Relaxed point defects in Na2CrO3 (Cc)

Each is one defect in a periodic cell, named by the atoms that it adds and removes. Nearby atoms may have rearranged, and its site needn't be the most stable one. Unless it was free, the lattice is the bulk crystal's, which may come from another functional.

One interstitial He atom (Cr2HeNa4O6, net moment 4 μB), relaxed in r2SCAN with the lattice free:
13
Lattice="0.366 0.0538 -4.6061 -5.3736 0.0124 -0.6946 8.0525 6.511 0.9721" pbc="T T T"
O 0.443 0.868 -3.207
Na -2.571 0.648 -2.982
O 3.902 4.401 -2.853
Na 0.243 3.184 -2.836
He 2.315 2.621 -2.492
Cr 2.846 5.664 -2.401
O 6.579 5.187 -1.876
O -1.922 1.095 -0.655
O 3.269 6.077 -0.664
O 0.456 2.713 -0.572
Cr -0.209 1.114 -0.401
Na 2.717 3.302 -0.127
Na 5.327 5.175 0.282
